Relaxed point defects in TeO3 (Cmcm)

Each is one defect in a periodic cell, named by the atoms that it adds and removes. Nearby atoms may have rearranged, and its site needn't be the most stable one. Unless it was free, the lattice is the bulk crystal's, which may come from another functional.

O in place of one Te atom (O55Te17, charge +3, atomic moments summing to 0.9 μB), loosely relaxed in r2SCAN:
72
Lattice="3.5922 -6.1436 -7.2675 3.5922 6.1436 -7.2675 7.1845 0 7.2675" pbc="T T T"
Te 5.381 3.038 -10.878
O 5.79 -2.612 -9.052
O 10.775 -0.634 -9.098
O 4.979 3.469 -9.052
O 4.674 -0.386 -8.28
O 9.373 1.227 -7.729
O 7.132 2.55 -7.707
Te 5.487 -3.293 -7.301
Te 10.758 0.01 -7.318
O 4.245 1.338 -7.34
Te 8.952 3.029 -7.267
Te 5.381 3.17 -7.228
O 9.408 -1.26 -6.853
O 7.186 -2.631 -6.811
O 12.124 -1.198 -6.797
O 3.618 3.85 -6.828
O 5.92 4.888 -6.747
O 3.276 -0.955 -6.157
O 4.989 -3.446 -5.495
O 3.258 0.239 -5.525
O 10.756 0.664 -5.512
O 5.641 2.495 -5.463
O 8.581 2.548 -5.461
O 9.368 -3.566 -5.446
O 7.188 -2.614 -4.071
O 10.774 3.452 -4.104
O 5.819 4.865 -4.057
O 8.583 4.891 -4.06
O 4.948 -1.265 -4.045
O 12.156 -1.254 -3.984
O 9.378 -1.242 -3.973
O 3.596 3.557 -4.036
O 2.117 -1.255 -3.858
Te 10.759 0.033 -3.752
Te 8.965 3.062 -3.655
Te 5.395 -3.085 -3.613
Te 8.984 -3.09 -3.621
Te 5.394 3.051 -3.632
Te 7.191 6.126 -3.641
Te 3.569 -0.069 -3.496
O 5.768 -4.927 -3.298
O 4.951 1.204 -3.295
O 8.556 -4.894 -3.188
O 10.797 -3.559 -3.197
O 3.594 -3.546 -3.189
O 2.211 1.233 -3.219
O 9.366 1.228 -3.224
O 12.179 1.203 -3.241
O 7.178 2.563 -3.203
O 5.739 -2.603 -1.805
O 8.668 -2.554 -1.785
O 5.079 3.534 -1.802
O 9.294 3.643 -1.841
O 3.631 -0.69 -1.729
O 10.761 -0.507 -1.628
O 10.286 1.528 -0.729
O 10.828 -3.223 -0.464
O 8.627 -4.929 -0.415
O 2.188 1.073 -0.407
O 4.986 1.256 -0.442
O 7.297 2.55 -0.428
Te 8.945 -3.12 0.014
Te 5.469 3.057 0.002
Te 9.058 3.214 -0.006
Te 3.708 -0.048 0.065
O 5.082 -1.271 0.426
O 9.227 -1.096 0.441
O 7.172 -2.671 0.459
O 9.392 -3.515 1.817
O 3.651 0.648 1.824
O 8.754 2.525 1.767
Te 8.99 3.054 3.609

O in place of one Te atom (O55Te17, charge +1, atomic moments summing to 0.9 μB), loosely relaxed in r2SCAN:
72
Lattice="3.5922 -6.1436 -7.2675 3.5922 6.1436 -7.2675 7.1845 0 7.2675" pbc="T T T"
Te 5.378 3.019 -10.864
O 5.886 -2.763 -9.159
O 10.76 -0.589 -9.088
O 4.989 3.542 -9.07
O 4.838 -0.811 -8.194
O 9.327 1.23 -7.682
O 7.094 2.604 -7.692
Te 5.433 -3.143 -7.34
Te 10.745 0.035 -7.288
O 4.283 1.509 -7.3
Te 8.92 3.047 -7.262
Te 5.311 3.216 -7.222
O 9.38 -1.228 -6.855
O 7.185 -2.572 -6.849
O 12.095 -1.198 -6.819
O 3.594 4.001 -6.842
O 5.878 4.952 -6.777
O 3.418 -0.981 -6.206
O 5 -3.397 -5.497
O 3.369 0.211 -5.523
O 10.75 0.636 -5.451
O 5.716 2.585 -5.455
O 9.357 -3.522 -5.438
O 8.585 2.538 -5.447
O 7.195 -2.617 -4.067
O 10.767 3.428 -4.095
O 3.604 3.529 -4.105
O 8.55 4.871 -4.087
O 12.174 -1.28 -4.047
O 4.993 -1.246 -3.977
O 5.805 4.887 -4.032
O 2.137 -1.309 -3.925
O 9.382 -1.24 -3.925
Te 10.795 0.001 -3.68
Te 5.394 -3.072 -3.623
Te 8.979 -3.092 -3.597
Te 3.542 -0.066 -3.563
Te 8.964 3.047 -3.643
Te 5.389 3.056 -3.636
Te 7.193 6.133 -3.641
O 5.782 -4.907 -3.295
O 2.142 1.188 -3.298
O 4.91 1.235 -3.288
O 8.584 -4.913 -3.208
O 3.601 -3.566 -3.192
O 10.791 -3.545 -3.208
O 9.389 1.21 -3.171
O 7.175 2.545 -3.199
O 12.192 1.184 -3.146
O 9.251 3.706 -1.875
O 5.723 -2.616 -1.8
O 8.626 -2.578 -1.776
O 3.578 -0.625 -1.759
O 5.089 3.561 -1.816
O 10.961 -0.94 -1.67
O 10.247 1.629 -0.684
O 10.776 -3.438 -0.45
O 8.56 -4.881 -0.397
O 2.195 1.191 -0.362
O 5.002 1.272 -0.427
O 7.276 2.595 -0.427
Te 3.659 0.016 0.037
Te 5.458 3.084 -0.002
Te 9.09 3.212 -0.034
Te 8.935 -3.067 0.057
O 5.019 -1.248 0.403
O 7.133 -2.636 0.461
O 9.275 -1.153 0.457
O 8.747 2.524 1.742
O 9.337 -3.609 1.849
O 3.651 0.656 1.827
Te 8.996 3.018 3.562

O in place of one Te atom (O55Te17, charge +5, atomic moments summing to 2.6 μB), loosely relaxed in r2SCAN:
72
Lattice="3.5922 -6.1436 -7.2675 3.5922 6.1436 -7.2675 7.1845 0 7.2675" pbc="T T T"
Te 5.384 3.013 -10.869
O 5.819 -2.671 -9.054
O 10.778 -0.662 -9.119
O 4.936 3.363 -8.997
O 4.899 -0.558 -8.431
O 9.311 1.264 -7.773
O 7.121 2.63 -7.696
O 4.43 1.146 -7.516
Te 10.706 0.068 -7.395
Te 5.474 -3.299 -7.274
Te 9.009 -3.029 -7.258
Te 8.954 3.068 -7.258
Te 5.419 3.287 -7.185
O 7.153 -2.572 -6.798
O 9.42 -1.216 -6.83
O 12.155 -1.051 -6.809
O 3.578 3.652 -6.773
O 5.843 5.011 -6.737
O 3.211 -0.916 -6.127
O 10.74 0.766 -5.606
O 4.988 -3.486 -5.473
O 9.341 -3.535 -5.451
O 3.269 0.286 -5.503
O 5.625 2.485 -5.482
O 8.589 2.535 -5.457
O 7.179 -2.594 -4.053
O 4.922 -1.279 -4.057
O 10.771 3.436 -4.066
O 3.575 3.55 -4.051
O 5.84 4.847 -4.095
O 9.372 -1.227 -4
O 12.141 -1.248 -3.999
O 8.613 4.879 -3.994
Te 10.747 0.042 -3.915
O 2.116 -1.277 -3.817
Te 5.391 -3.091 -3.597
Te 8.964 -3.092 -3.621
Te 8.955 3.033 -3.647
Te 5.381 3.058 -3.615
Te 3.567 -0.074 -3.476
O 5.787 -4.929 -3.271
O 2.177 1.205 -3.252
O 4.943 1.214 -3.286
O 12.16 1.15 -3.253
O 8.565 -4.895 -3.185
O 3.584 -3.592 -3.174
O 10.782 -3.532 -3.181
O 9.405 1.183 -3.2
O 7.173 2.539 -3.193
O 5.719 -2.56 -1.794
O 8.705 -2.468 -1.782
O 9.399 3.442 -1.776
O 5.063 3.586 -1.803
O 3.637 -0.688 -1.705
O 10.952 -0.671 -1.595
O 10.452 1.154 -0.663
O 8.574 -4.88 -0.502
O 10.82 -3.145 -0.451
O 2.204 1.095 -0.437
O 4.99 1.303 -0.448
O 7.249 2.646 -0.448
Te 8.923 -3.113 0.003
Te 8.941 3.342 0.044
Te 3.724 0.003 0.064
O 7.167 -2.628 0.468
O 5.04 -1.258 0.489
O 9.183 -1.031 0.533
O 9.382 -3.504 1.805
O 3.665 0.681 1.825
O 8.66 2.561 1.756
Te 3.609 -0.017 3.608
Te 8.98 3.034 3.623

O in place of one Te atom (O55Te17, charge -1, atomic moments summing to 2.5 μB), loosely relaxed in r2SCAN:
72
Lattice="3.5922 -6.1436 -7.2675 3.5922 6.1436 -7.2675 7.1845 0 7.2675" pbc="T T T"
O 5.788 -2.591 -9.084
O 10.806 -0.598 -9.068
O 5.055 3.53 -9.066
O 9.389 1.222 -7.654
O 7.199 2.595 -7.709
O 4.861 1.26 -7.538
Te 5.399 -3.068 -7.278
Te 8.979 -3.059 -7.262
Te 8.979 3.049 -7.27
Te 10.791 -0.007 -7.239
Te 5.398 3.059 -7.238
O 4.849 -1.271 -6.967
O 12.191 -1.258 -6.887
O 9.39 -1.239 -6.856
O 5.803 4.893 -6.874
O 7.198 -2.606 -6.814
O 3.579 3.539 -6.794
O 9.352 -3.598 -5.469
O 5.049 -3.536 -5.453
O 10.838 0.59 -5.427
O 3.676 0.738 -5.369
O 5.812 2.614 -5.424
O 8.634 2.584 -5.448
O 12.243 -1.301 -4.158
O 7.214 -2.62 -4.081
O 9.413 -1.272 -4.135
O 3.638 3.508 -4.07
O 10.803 3.545 -4.066
O 2.237 -1.238 -4.019
O 5.037 -1.245 -4.032
O 5.83 4.888 -4.012
O 8.621 4.883 -3.982
Te 9.018 -3.058 -3.66
Te 3.643 0.057 -3.684
Te 1.831 -3.053 -3.626
Te 5.417 -3.06 -3.635
Te 10.849 -0.065 -3.585
Te 9.019 3.032 -3.63
Te 1.834 3.056 -3.629
Te 5.425 3.054 -3.604
O 9.433 1.222 -3.255
O 12.236 1.259 -3.266
O 5.825 -4.896 -3.249
O 8.601 -4.887 -3.235
O 3.628 -3.531 -3.193
O 10.798 -3.542 -3.202
O 7.229 2.613 -3.162
O 2.211 1.261 -3.142
O 5.057 1.263 -3.111
O 10.871 -0.729 -1.899
O 5.779 -2.603 -1.807
O 8.623 -2.558 -1.829
O 3.616 -0.596 -1.836
O 9.412 3.442 -1.783
O 5.055 3.599 -1.801
O 10.765 -3.55 -0.465
O 8.899 1 -0.452
O 7.182 2.694 -0.479
O 8.583 -4.9 -0.402
O 2.198 1.241 -0.367
O 4.995 1.253 -0.391
Te 8.979 -3.077 -0.033
Te 3.612 -0.006 -0.021
O 9.744 -0.004 0.01
Te 8.98 3.057 0.034
O 4.996 -1.261 0.393
O 8.867 -1.005 0.414
O 7.181 -2.702 0.482
O 9.392 -3.458 1.784
O 3.624 0.576 1.813
O 8.626 2.505 1.816
Te 3.627 -0.008 3.643

O in place of one Te atom (O55Te17, charge -3, atomic moments summing to 0.8 μB), loosely relaxed in r2SCAN:
72
Lattice="3.5922 -6.1436 -7.2675 3.5922 6.1436 -7.2675 7.1845 0 7.2675" pbc="T T T"
O 5.781 -2.594 -9.098
O 10.833 -0.599 -9.071
O 5.073 3.6 -9.106
O 4.919 1.236 -7.656
O 7.213 2.59 -7.725
O 9.373 1.199 -7.633
Te 8.965 -3.071 -7.277
Te 5.345 -2.988 -7.251
Te 5.365 2.972 -7.277
Te 8.969 3.047 -7.275
Te 10.81 -0.001 -7.238
O 9.42 -1.256 -6.869
O 12.18 -1.297 -6.914
O 5.783 4.853 -6.897
O 7.2 -2.572 -6.838
O 4.752 -1.319 -6.836
O 3.573 3.55 -6.826
O 9.352 -3.602 -5.475
O 8.623 2.587 -5.451
O 5.071 -3.632 -5.422
O 10.854 0.573 -5.424
O 5.846 2.641 -5.423
O 3.891 0.819 -5.278
O 12.216 -1.315 -4.164
O 7.209 -2.669 -4.117
O 9.406 -1.278 -4.149
O 2.295 -1.237 -4.076
O 3.636 3.526 -4.066
O 10.799 3.577 -4.082
O 5.084 -1.25 -3.959
O 5.82 4.891 -4.004
O 8.611 4.884 -4.007
Te 9.015 -3.068 -3.677
Te 3.687 0.057 -3.666
Te 5.412 -3.081 -3.641
Te 1.829 -3.04 -3.642
Te 10.834 -0.064 -3.571
Te 1.833 3.046 -3.628
Te 5.422 3.044 -3.618
Te 9.022 3.04 -3.643
Te 7.211 6.129 -3.622
O 8.604 -4.906 -3.257
O 9.404 1.225 -3.317
O 12.214 1.275 -3.288
O 5.829 -4.909 -3.202
O 10.793 -3.56 -3.217
O 3.622 -3.535 -3.184
O 2.223 1.249 -3.158
O 7.23 2.638 -3.16
O 5.06 1.287 -3.007
O 8.606 -2.575 -1.88
O 10.81 -0.702 -1.89
O 5.794 -2.626 -1.813
O 3.601 -0.594 -1.835
O 9.384 3.46 -1.811
O 5.081 3.622 -1.814
O 9.336 1.12 -0.619
O 10.753 -3.627 -0.468
O 8.568 -4.862 -0.397
O 4.963 1.236 -0.36
O 2.189 1.28 -0.359
O 7.161 2.589 -0.437
Te 8.991 -2.999 -0.046
Te 3.551 -0.009 -0.015
Te 8.985 2.992 0.011
O 4.972 -1.254 0.376
O 8.658 -0.911 0.36
O 9.605 0.094 0.402
O 7.152 -2.743 0.485
O 9.383 -3.461 1.787
O 3.596 0.562 1.824
O 8.653 2.481 1.82

O in place of one Te atom (O55Te17, charge -5, atomic moments summing to 0.9 μB), loosely relaxed in r2SCAN:
72
Lattice="3.5922 -6.1436 -7.2675 3.5922 6.1436 -7.2675 7.1845 0 7.2675" pbc="T T T"
Te 5.451 2.999 -10.879
O 5.802 -2.611 -9.082
O 5.138 3.673 -9.127
O 10.883 -0.586 -9.049
O 4.994 1.306 -7.677
O 7.288 2.648 -7.704
O 9.378 1.191 -7.608
Te 5.411 2.987 -7.305
Te 5.363 -3.072 -7.227
Te 10.835 0.049 -7.21
O 9.463 -1.247 -6.88
O 12.244 -1.189 -6.868
O 5.891 4.841 -6.882
O 7.25 -2.619 -6.841
O 4.775 -1.458 -6.773
O 3.645 3.695 -6.841
O 9.393 -3.621 -5.472
O 5.126 -3.775 -5.381
O 3.615 0.623 -5.416
O 10.815 0.572 -5.373
O 5.816 2.623 -5.414
O 8.599 2.597 -5.425
O 9.405 -1.301 -4.2
O 7.217 -2.703 -4.142
O 2.295 -1.353 -4.132
O 12.239 -1.284 -4.083
O 3.654 3.521 -4.063
O 10.819 3.495 -4.071
O 5.078 -1.288 -3.976
O 5.847 4.892 -3.983
O 8.629 4.861 -4.023
Te 9.023 -3.078 -3.663
Te 3.642 0.012 -3.749
Te 5.428 -3.115 -3.635
Te 5.44 3.037 -3.625
Te 9.041 3.028 -3.628
Te 1.85 3.055 -3.601
Te 10.795 -0.101 -3.507
O 8.677 -4.954 -3.306
O 9.367 1.213 -3.252
O 5.899 -4.927 -3.153
O 10.818 -3.558 -3.23
O 2.21 1.236 -3.169
O 3.665 -3.596 -3.114
O 12.152 1.224 -3.134
O 5.053 1.253 -3.138
O 7.242 2.645 -3.127
O 8.643 -2.691 -1.895
O 10.671 -0.757 -1.857
O 3.653 -0.594 -1.876
O 5.84 -2.64 -1.822
O 5.094 3.583 -1.816
O 9.417 3.58 -1.824
O 8.584 -4.835 -0.368
O 10.884 -3.898 -0.438
O 7.719 -0.284 -0.36
O 5.082 1.229 -0.382
O 2.335 1.251 -0.395
O 9.468 1.332 -0.423
O 7.24 2.694 -0.43
Te 5.453 -3.083 0.014
Te 9.194 -3.005 0.037
Te 3.656 -0.028 -0.042
Te 5.426 3.078 0.001
Te 9.068 3.138 0.021
O 5.077 -1.22 0.353
O 8.372 0.407 0.423
O 7.183 -2.702 0.491
O 3.656 0.532 1.815
O 8.684 2.619 1.822
O 9.395 -3.754 1.923
Te 3.663 -0.023 3.649

Te in place of one O atom (O53Te19, charge +2), loosely relaxed in r2SCAN:
72
Lattice="3.5922 -6.1436 -7.2675 3.5922 6.1436 -7.2675 7.1845 0 7.2675" pbc="T T T"
O 5.732 -2.555 -9.172
O 4.942 3.531 -9.181
O 10.761 -0.705 -9.121
O 9.319 1.197 -7.697
O 7.167 2.625 -7.718
Te 5.387 3.201 -7.415
Te 10.755 -0.038 -7.335
O 5.176 1.262 -7.321
Te 8.967 3.045 -7.291
Te 5.4 -3.028 -7.229
O 9.428 -1.283 -6.866
O 12.167 -1.277 -6.905
O 3.623 3.527 -6.854
O 7.302 -2.661 -6.759
O 5.772 4.944 -6.845
O 10.769 0.651 -5.549
O 8.536 2.55 -5.475
O 9.444 -3.677 -5.421
Te 5.772 0.679 -5.412
O 5.756 2.633 -5.403
O 4.965 -3.681 -5.35
O 3.813 0.539 -5.342
O 9.305 -1.282 -4.205
O 12.13 -1.252 -4.213
O 7.158 -2.67 -4.112
O 2.144 -1.287 -4.093
O 3.645 3.478 -4.121
O 10.763 3.491 -4.15
O 5.805 4.948 -4.076
O 8.571 4.868 -4.071
O 4.941 -1.261 -4.045
Te 10.707 -0.041 -3.803
Te 8.975 -3.092 -3.655
Te 12.559 -3.033 -3.667
Te 12.544 2.978 -3.725
Te 8.985 3.053 -3.666
Te 5.378 -3.175 -3.618
Te 3.458 -0.097 -3.509
Te 5.387 3.233 -3.484
O 5.138 1.187 -3.441
O 9.317 1.204 -3.331
O 8.628 -4.931 -3.223
O 10.776 -3.516 -3.206
O 12.073 1.197 -3.218
O 2.232 1.253 -3.193
O 7.161 2.605 -3.204
O 5.837 -4.949 -3.131
O 3.538 -3.494 -3.124
O 10.607 -0.747 -2.07
O 8.519 -2.615 -1.871
O 9.342 3.532 -1.852
O 5.704 -2.567 -1.836
O 3.567 -0.667 -1.748
O 4.975 3.545 -1.73
O 8.547 -4.973 -0.492
O 10.687 -3.477 -0.502
O 5.015 1.211 -0.464
O 9.481 1.254 -0.491
O 7.209 2.549 -0.47
O 2.221 1.273 -0.373
Te 10.56 -0.259 -0.254
Te 8.916 -3.157 -0.07
Te 8.994 3.06 -0.031
Te 3.62 0.044 0.059
Te 5.448 3.015 0.084
O 9.062 -1.277 0.313
O 4.956 -1.272 0.416
O 7.136 -2.749 0.468
O 9.338 -3.628 1.761
O 8.748 2.483 1.788
O 3.622 0.641 1.85
Te 3.649 0.007 3.651

Te in place of one O atom (O53Te19, charge +4), loosely relaxed in r2SCAN:
72
Lattice="3.5922 -6.1436 -7.2675 3.5922 6.1436 -7.2675 7.1845 0 7.2675" pbc="T T T"
O 4.983 3.538 -9.18
O 5.771 -2.581 -9.057
O 10.763 -0.67 -9.129
O 7.182 2.603 -7.764
O 9.37 1.175 -7.749
Te 5.384 3.128 -7.416
Te 5.454 -3.348 -7.341
Te 10.786 -0.047 -7.329
O 5.202 1.201 -7.296
Te 8.973 2.996 -7.299
O 9.384 -1.277 -6.86
O 12.135 -1.321 -6.871
O 3.623 3.496 -6.857
O 7.122 -2.615 -6.806
O 5.871 4.814 -6.767
O 9.308 -3.683 -5.453
O 4.899 -3.247 -5.533
O 10.789 0.632 -5.544
O 8.511 2.541 -5.484
O 5.725 2.613 -5.386
O 3.818 0.548 -5.305
Te 5.79 0.668 -5.349
O 9.362 -1.299 -4.2
O 7.169 -2.61 -4.131
O 2.158 -1.262 -4.104
O 12.181 -1.247 -4.123
O 3.613 3.496 -4.061
O 10.762 3.521 -4.15
O 8.545 4.873 -4.096
O 5.767 4.96 -4.06
O 4.993 -1.184 -3.956
Te 10.727 -0.019 -3.776
Te 8.977 -3.082 -3.653
Te 12.55 -3.042 -3.675
Te 12.542 3.007 -3.735
Te 8.981 3.059 -3.672
Te 5.403 -3.091 -3.632
Te 3.453 -0.071 -3.482
Te 5.386 3.237 -3.477
O 5.119 1.218 -3.391
O 5.757 -4.92 -3.341
O 9.319 1.207 -3.339
O 8.568 -4.895 -3.207
O 10.784 -3.559 -3.219
O 3.582 -3.465 -3.222
O 12.099 1.224 -3.224
O 7.155 2.614 -3.196
O 2.241 1.289 -3.102
O 10.66 -0.714 -2.039
O 8.594 -2.608 -1.851
O 5.765 -2.613 -1.833
O 9.329 3.525 -1.848
O 3.563 -0.72 -1.743
O 4.971 3.612 -1.725
O 8.647 -4.982 -0.465
O 10.803 -3.184 -0.513
O 9.495 1.226 -0.489
O 4.808 1.305 -0.538
O 7.175 2.504 -0.442
O 2.078 0.989 -0.336
Te 10.559 -0.288 -0.215
Te 8.896 -3.147 -0.038
Te 8.985 3.022 -0.038
Te 3.672 -0.088 0.07
Te 5.413 3.045 0.054
O 9.022 -1.273 0.316
O 5.088 -1.273 0.375
O 7.131 -2.817 0.5
O 9.365 -3.633 1.753
O 3.616 0.629 1.808
O 8.732 2.467 1.798
Te 3.625 0.013 3.629

Te in place of one O atom (O53Te19, charge +6), loosely relaxed in r2SCAN:
72
Lattice="3.5922 -6.1436 -7.2675 3.5922 6.1436 -7.2675 7.1845 0 7.2675" pbc="T T T"
O 5.811 -2.416 -9.287
O 10.775 -0.626 -9.172
O 5.016 3.512 -9.04
O 9.464 1.353 -7.76
O 5.03 1.249 -7.698
O 7.246 2.689 -7.732
Te 5.473 -2.992 -7.583
Te 10.632 -0.05 -7.427
Te 3.662 0.03 -7.202
Te 5.437 3.082 -7.212
Te 8.998 3.138 -7.123
O 9.304 -1.227 -6.861
O 12.157 -1.185 -6.864
O 5.778 4.944 -6.879
O 7.155 -2.667 -6.799
O 5.021 -1.32 -6.811
O 3.603 3.552 -6.804
O 9.363 -3.576 -5.486
Te 12.996 0.41 -5.466
O 10.982 0.542 -5.464
O 3.678 0.644 -5.416
O 8.73 2.471 -5.385
O 5.839 2.578 -5.436
O 3.622 3.548 -4.176
O 7.155 -2.638 -4.11
O 4.979 -1.339 -4.091
O 2.229 -1.201 -4.053
O 12.143 -1.197 -4.141
O 10.83 3.459 -4.086
O 5.796 4.923 -4.079
O 8.628 4.932 -4.072
O 9.311 -1.227 -4.048
Te 8.994 -3.11 -3.692
Te 1.832 -2.957 -3.55
Te 3.654 0.022 -3.608
Te 5.425 3.08 -3.634
Te 8.997 3.129 -3.6
Te 10.649 -0.055 -3.48
O 12.321 1.139 -3.503
O 5.737 -4.869 -3.338
O 3.648 -3.594 -3.284
Te 5.472 -2.994 -3.323
O 8.547 -4.885 -3.173
O 10.82 -3.391 -3.172
O 5.041 1.244 -3.212
O 2.242 1.26 -3.203
O 7.221 2.65 -3.158
O 9.441 1.29 -3.123
O 8.625 -2.597 -1.855
O 3.617 -0.644 -1.819
O 5.001 3.586 -1.827
O 9.397 3.637 -1.812
O 10.853 -0.684 -1.741
O 5.849 -2.404 -1.633
O 5.006 1.228 -0.453
O 7.217 2.739 -0.512
O 9.428 1.212 -0.417
O 2.164 1.284 -0.387
O 10.836 -3.593 -0.307
O 8.722 -4.974 -0.141
Te 9.009 -2.954 -0.063
Te 9.033 3.026 -0.056
Te 3.611 0.007 -0.007
Te 5.398 3.037 -0.039
O 7.256 -2.637 0.532
O 4.982 -1.212 0.543
O 9.443 -1.218 0.471
O 8.573 2.573 1.742
O 9.386 -3.605 1.828
O 3.567 0.705 1.778
Te 3.609 0.009 3.536
Te 9.03 3.015 3.501

Te in place of one O atom (O53Te19, charge +3, atomic moments summing to 0.8 μB), loosely relaxed in r2SCAN:
72
Lattice="3.5922 -6.1436 -7.2675 3.5922 6.1436 -7.2675 7.1845 0 7.2675" pbc="T T T"
O 4.96 3.541 -9.182
O 5.76 -2.567 -9.135
O 10.755 -0.688 -9.124
O 9.341 1.19 -7.716
O 7.172 2.617 -7.735
Te 5.384 3.169 -7.418
Te 5.419 -3.181 -7.297
Te 10.768 -0.045 -7.33
O 5.186 1.231 -7.312
Te 8.97 3.023 -7.291
O 9.406 -1.278 -6.862
O 12.155 -1.298 -6.892
O 3.621 3.502 -6.852
O 7.221 -2.639 -6.779
O 5.807 4.892 -6.821
O 10.779 0.643 -5.546
O 8.526 2.543 -5.477
O 9.376 -3.672 -5.434
O 4.936 -3.513 -5.419
Te 5.783 0.68 -5.374
O 5.742 2.629 -5.398
O 3.813 0.552 -5.331
O 9.33 -1.284 -4.195
O 12.155 -1.246 -4.174
O 10.76 3.503 -4.152
O 7.16 -2.639 -4.116
O 2.146 -1.274 -4.1
O 3.63 3.487 -4.098
O 8.561 4.871 -4.075
O 5.79 4.955 -4.073
O 4.957 -1.226 -4.023
Te 10.718 -0.029 -3.788
Te 8.973 -3.083 -3.65
Te 12.553 -3.035 -3.676
Te 12.542 2.992 -3.73
Te 8.982 3.055 -3.668
Te 5.388 -3.132 -3.617
Te 3.451 -0.083 -3.501
Te 5.386 3.239 -3.482
O 5.125 1.203 -3.419
O 9.318 1.205 -3.331
O 5.802 -4.933 -3.217
O 8.604 -4.913 -3.218
O 3.556 -3.482 -3.165
O 10.779 -3.526 -3.214
O 12.083 1.213 -3.216
O 2.228 1.269 -3.161
O 7.156 2.605 -3.203
O 10.645 -0.729 -2.05
O 8.553 -2.605 -1.859
O 5.729 -2.578 -1.83
O 3.58 -0.69 -1.75
O 9.341 3.52 -1.848
O 4.969 3.574 -1.728
O 8.577 -4.973 -0.484
O 10.723 -3.418 -0.513
O 4.94 1.249 -0.489
O 9.49 1.228 -0.48
O 7.193 2.534 -0.461
O 2.177 1.153 -0.379
Te 10.585 -0.269 -0.229
Te 8.904 -3.152 -0.053
Te 8.988 3.039 -0.033
Te 3.646 -0.017 0.063
Te 5.428 3.032 0.071
O 9.076 -1.282 0.328
O 5.011 -1.274 0.408
O 7.133 -2.758 0.479
O 9.345 -3.634 1.758
O 3.608 0.638 1.831
O 8.734 2.475 1.791
Te 3.639 0.012 3.642

Te in place of one O atom (O53Te19, charge +5, atomic moments summing to 0.9 μB), loosely relaxed in r2SCAN:
72
Lattice="3.5922 -6.1436 -7.2675 3.5922 6.1436 -7.2675 7.1845 0 7.2675" pbc="T T T"
O 4.974 3.515 -9.178
O 5.803 -2.629 -9.069
O 10.763 -0.67 -9.121
O 9.388 1.201 -7.753
O 7.17 2.524 -7.738
Te 5.388 3.099 -7.421
Te 5.463 -3.36 -7.339
Te 10.784 -0.023 -7.327
O 5.157 1.086 -7.347
Te 8.979 3.009 -7.293
Te 8.983 -3.072 -7.214
O 12.167 -1.261 -6.854
O 3.62 3.401 -6.853
O 7.109 -2.574 -6.808
O 9.388 -1.255 -6.843
O 5.875 4.784 -6.769
O 9.309 -3.655 -5.453
O 4.912 -3.261 -5.526
O 10.793 0.648 -5.536
O 8.53 2.534 -5.483
O 3.826 0.454 -5.374
O 5.71 2.55 -5.428
Te 5.816 0.604 -5.318
O 10.767 3.502 -4.152
O 7.178 -2.603 -4.115
O 2.14 -1.276 -4.104
O 9.38 -1.283 -4.142
O 12.194 -1.248 -4.099
O 3.616 3.467 -4.091
O 5.779 4.947 -4.08
O 8.543 4.866 -4.103
O 5.001 -1.189 -3.963
Te 10.756 -0.011 -3.77
Te 12.554 -3.054 -3.677
Te 12.547 2.995 -3.737
Te 8.985 3.058 -3.67
Te 5.412 -3.11 -3.631
Te 8.984 -3.086 -3.642
Te 3.439 -0.106 -3.481
Te 5.386 3.234 -3.493
O 5.096 1.188 -3.441
O 5.76 -4.934 -3.325
O 9.353 1.212 -3.304
O 8.572 -4.894 -3.2
O 10.79 -3.56 -3.203
O 3.586 -3.447 -3.212
O 12.133 1.211 -3.219
O 7.147 2.568 -3.23
O 2.233 1.261 -3.149
O 10.724 -0.697 -1.975
O 5.747 -2.605 -1.831
O 8.618 -2.576 -1.836
O 9.314 3.562 -1.849
O 3.557 -0.731 -1.74
O 4.97 3.618 -1.741
O 8.651 -4.964 -0.474
O 10.827 -3.087 -0.492
O 4.77 1.329 -0.54
O 9.345 1.264 -0.522
O 7.153 2.575 -0.461
O 2.05 0.972 -0.333
Te 10.489 -0.126 -0.215
Te 8.917 -3.142 -0.037
Te 8.949 3.093 -0.037
Te 3.656 -0.088 0.074
O 5.079 -1.269 0.376
O 9.081 -1.239 0.38
O 7.154 -2.76 0.484
O 9.377 -3.636 1.749
O 3.609 0.632 1.812
O 8.714 2.488 1.783
Te 3.631 0.008 3.633
